Trigonal NaPtO6I from first principles

NaPtO6I was derived from KPtO6I (P312; itself a constructed crystal) by replacing K by Na.

The geometry is from PBEsol (VASP, 520 eV cutoff) under symmetry constraints. Single-point runs followed with the hybrid HSE06 (Quantum ESPRESSO). Values from the machine-learned potential MACE-MPA-0 and r2SCAN (VASP) follow a separate relaxation.

Computing times, on virtual CPUs of a shared Intel Xeon server
Method | k-points | One run
PBEsol (VASP) | 6×6×4 | not given
r2SCAN (VASP) | 6×6×4 | not given
TM (VASP) | 6×6×4 | not given
TPSSh (VASP) | 3×3×2 | not given
HSE06 (Quantum ESPRESSO) | 3×3×2 | 4.8 min on 12 CPUs
RPA@r2SCAN (VASP) | n/a | not given
HSE06+BSE (VASP) | 6×6×5 | not given
MACE-MPA-0 | n/a | under 1 s on 1 CPU
One run is the wall time to compute the 9-atom cell from scratch, at fixed geometry with those k-points, plus any analysis of its bands, orbitals and charges, which differs between methods. The time of a method with +BSE in its name includes its semilocal bands and screening, but not the run whose gap it borrows. The RPA's time for a cell covers about twenty starts of its program, on the primitive cell and several k-meshes, which count as one run.

Spin-orbit coupling is left out of the properties listed below, though the crystal holds I and Pt. The formation energy's elemental references include the I2 molecule.

Trigonal, P312 (No. 149), with a = 5.180 Å, c = 5.150 Å
O 6l (0.6405, 0.0107, 0.293)
Na 1a (0, 0, 0)
I 1f (2/3, 1/3, 1/2)
Pt 1d (1/3, 2/3, 1/2)

Na has 6 O at 2.42 Å; Pt has 6 O at 2.00 Å; I has 6 O at 1.93 Å.

Property | Method and value
Band gap (eV) | PBEsol gives 1.78, HSE06 gives 3.33, r2SCAN gives 2.43
Formation energy (eV/atom) | PBEsol gives −0.837, MACE-MPA-0 gives −0.873, r2SCAN gives −0.841
Volume per atom (Å³) | PBEsol gives 13.30, MACE-MPA-0 gives 13.93, r2SCAN gives 13.02
Mean static permittivity | PBEsol gives 7.9
Bulk modulus (GPa) | PBEsol gives 63, MACE-MPA-0 gives 45
Harmonic-mean electron mass (m_e) | PBEsol gives 0.943, r2SCAN gives 1.735
Harmonic-mean hole mass (m_e) | PBEsol gives 2.99, r2SCAN gives 3.43

In PBEsol the gap is indirect; the valence edge is mainly O p and Pt d. Local-orbital PBEsol in the program SIESTA disagrees on the harmonic-mean hole mass, giving 1.77 m_e. Excitons were added by the Bethe-Salpeter equation (HSE06+BSE, in VASP), on r2SCAN bands moved rigidly to the gap of HSE06. In tests, such excitons' binding energies lay 10 to 90% above those of published calculations. The ions are held still. In a polar crystal their screening weakens the real binding, at times severalfold if it is well under 1 eV. HSE06's gap is often 1 to 3 eV too narrow in a wide-gap crystal, and about 1 eV in a thin film, which puts the excitons too low by as much, and an index up to 15% too high. In HSE06+BSE, the lowest direct exciton's binding energy is 1.50 eV and the lowest bright exciton's energy is 2.54 eV. The binding energy counts from the smallest direct gap, and that exciton is dark or weak.

At 0 K, PBEsol finds no imaginary vibration at the zone centre. The RPA's numerical error is about 5 meV per atom in a crystal with a clear gap and 15 in one without, or at times three times that, so it doesn't resolve smaller differences. In RPA@r2SCAN (VASP), at the PBEsol geometry and so with some strain energy, this crystal's formation energy from the elements is −0.725 eV/atom.